Relaxed structures: Fm-3m LaMg3(111) on P63/mmc WS2(0001)

1 cell of LaMg3(111) on 3 of WS2(0001), with [1-10] along [1-100]; the film is strained by +3.9% and +3.9% in the plane and −1.3% along its normal. The learned potential PET-MAD placed the film on the substrate, for up to three pairs of terminations. DFT then relaxed up to 6 Å on each side of the interface, with the rest of the substrate held and the rest of the film rigid, and the same atoms of each slab alone.

The interface (3 La, 9 Mg, 24 S and 12 W atoms), relaxed in r2SCAN+rVV10:
48
Lattice="0 5.4861 0 -4.7511 -2.7431 0 0 0 50.4" pbc="T T F"
S -4.75 0.913 7.452
S -1.582 0.913 7.452
S -3.166 3.656 7.452
W -3.168 1.827 9.013
W -0.001 1.827 9.013
W -1.584 4.57 9.013
S -3.167 -1.829 10.576
S -1.584 0.914 10.576
S 0 3.657 10.576
S -1.584 -0.914 13.628
S -3.167 1.829 13.628
S 0 1.829 13.628
W -3.167 -1.829 15.19
W -1.584 0.914 15.19
W 0 3.657 15.19
S -1.584 -0.914 16.752
S -3.167 1.829 16.752
S 0 1.829 16.752
S -3.167 -1.829 19.838
S -1.584 0.914 19.838
S 0 3.657 19.838
W -1.584 -0.914 21.4
W -3.167 1.829 21.4
W 0 1.829 21.4
S -3.167 -1.829 22.962
S -1.584 0.914 22.962
S 0 3.657 22.962
S -4.75 -0.916 26.006
S -3.168 1.815 26.004
S -1.578 4.564 26.006
W -4.748 0.908 27.573
W -1.581 0.908 27.565
W -3.166 3.645 27.566
S -4.741 -0.954 29.164
S -1.613 -0.913 29.167
S -3.14 1.842 29.166
La -4.74 0.894 31.451
Mg -3.161 3.622 32.55
Mg -1.56 0.913 33.56
Mg -4.713 0.93 34.729
La -3.127 3.674 35.742
Mg -1.553 0.917 36.809
Mg -4.717 0.917 37.927
Mg -3.132 3.659 38.94
La -1.553 0.917 40.048
Mg -4.713 0.913 41.508
Mg -3.128 3.656 41.904
Mg -1.549 0.917 43.133

The strained slab of Fm-3m LaMg3(111) alone (3 La and 9 Mg atoms), relaxed in r2SCAN+rVV10:
12
Lattice="0 5.4861 0 -4.7511 -2.7431 0 0 0 25.6" pbc="T T F"
La -4.713 0.857 6.942
Mg -3.13 3.599 7.908
Mg -1.541 0.862 8.941
Mg -4.697 0.874 10.154
La -3.11 3.622 11.133
Mg -1.528 0.875 12.21
Mg -4.692 0.875 13.329
Mg -3.107 3.617 14.342
La -1.527 0.875 15.449
Mg -4.688 0.871 16.909
Mg -3.102 3.614 17.305
Mg -1.524 0.875 18.534

The interface (3 La, 9 Mg, 24 S and 12 W atoms), relaxed in r2SCAN+rVV10:
48
Lattice="0 5.4861 0 -4.7511 -2.7431 0 0 0 48" pbc="T T F"
S -4.75 0.913 6.808
S -1.582 0.913 6.808
S -3.166 3.656 6.808
W -3.168 1.827 8.37
W -0.001 1.827 8.37
W -1.584 4.57 8.37
S -3.167 -1.829 9.932
S -1.584 0.914 9.932
S 0 3.657 9.932
S -1.584 -0.914 12.985
S -3.167 1.829 12.985
S 0 1.829 12.985
W -3.167 -1.829 14.546
W -1.584 0.914 14.546
W 0 3.657 14.546
S -1.584 -0.914 16.108
S -3.167 1.829 16.108
S 0 1.829 16.108
S -3.167 -1.829 19.194
S -1.584 0.914 19.194
S 0 3.657 19.194
W -1.584 -0.914 20.756
W -3.167 1.829 20.756
W 0 1.829 20.756
S -3.167 -1.829 22.318
S -1.584 0.914 22.318
S 0 3.657 22.318
S -4.741 -0.912 25.372
S -3.16 1.834 25.37
S -1.573 4.573 25.373
W -4.738 0.916 26.938
W -1.577 0.92 26.926
W -3.159 3.66 26.937
S -3.159 1.824 28.551
S 0 1.835 28.551
S -1.562 4.58 28.552
Mg -3.157 -1.819 30.49
La -1.575 0.921 31.002
Mg -0.002 3.656 32.202
Mg -3.183 -1.831 33.437
Mg -1.605 0.908 34.376
La -0.028 3.642 35.503
Mg -3.195 -1.843 36.514
Mg -1.61 0.892 37.654
Mg -0.027 3.637 38.645
La -3.194 3.641 39.812
Mg -1.606 0.895 40.918
Mg -0.021 3.638 41.53

The strained slab of Fm-3m LaMg3(111) alone (3 La and 9 Mg atoms), relaxed in r2SCAN+rVV10:
12
Lattice="0 5.4861 0 -4.7511 -2.7431 0 0 0 25.6" pbc="T T F"
Mg -3.133 -1.79 7.199
La -1.561 0.931 8.105
Mg -4.735 0.918 8.929
Mg -3.139 -1.81 10.23
Mg -1.551 0.936 11.325
La -4.722 0.929 12.293
Mg -3.138 3.672 13.303
Mg -1.553 0.922 14.444
Mg -4.721 0.924 15.434
La -3.137 3.671 16.602
Mg -1.549 0.925 17.707
Mg -4.715 0.925 18.319

The interface (3 La, 9 Mg, 24 S and 12 W atoms), relaxed in r2SCAN+rVV10:
48
Lattice="0 5.4861 0 -4.7511 -2.7431 0 0 0 50.4" pbc="T T F"
S -4.75 0.913 7.597
S -1.582 0.913 7.597
S -3.166 3.656 7.597
W -3.168 1.827 9.159
W -0.001 1.827 9.159
W -1.584 4.57 9.159
S -3.167 -1.829 10.721
S -1.584 0.914 10.721
S 0 3.657 10.721
S -1.584 -0.914 13.774
S -3.167 1.829 13.774
S 0 1.829 13.774
W -3.167 -1.829 15.336
W -1.584 0.914 15.336
W 0 3.657 15.336
S -1.584 -0.914 16.898
S -3.167 1.829 16.898
S 0 1.829 16.898
S -3.167 -1.829 19.984
S -1.584 0.914 19.984
S 0 3.657 19.984
W -1.584 -0.914 21.546
W -3.167 1.829 21.546
W 0 1.829 21.546
S -3.167 -1.829 23.107
S -1.584 0.914 23.107
S 0 3.657 23.107
S -4.75 -0.906 26.161
S -1.574 -0.905 26.165
S -3.161 1.833 26.163
W -3.166 -1.821 27.726
W -4.742 0.918 27.73
W -1.577 0.924 27.729
S -1.571 -0.902 29.313
S -3.158 1.83 29.315
S -0.002 1.837 29.318
Mg -3.122 3.672 31.373
Mg -1.526 0.93 32.649
Mg -4.689 0.933 33.099
La -3.104 3.676 34.538
Mg -1.523 0.927 35.636
Mg -4.685 0.936 36.703
Mg -3.104 3.678 37.819
La -1.526 0.935 38.798
Mg -4.689 0.935 39.787
Mg -3.096 3.676 41.011
Mg -1.508 0.932 41.973
La -4.677 0.932 42.932

The strained slab of Fm-3m LaMg3(111) alone (3 La and 9 Mg atoms), relaxed in r2SCAN+rVV10:
12
Lattice="0 5.4861 0 -4.7511 -2.7431 0 0 0 25.6" pbc="T T F"
Mg -3.101 3.676 7.074
Mg -1.518 0.928 8.229
Mg -4.677 0.942 8.632
La -3.093 3.682 10.108
Mg -1.514 0.929 11.229
Mg -4.675 0.931 12.297
Mg -3.094 3.674 13.414
La -1.516 0.931 14.392
Mg -4.68 0.931 15.381
Mg -3.086 3.672 16.605
Mg -1.498 0.927 17.568
La -4.667 0.928 18.526
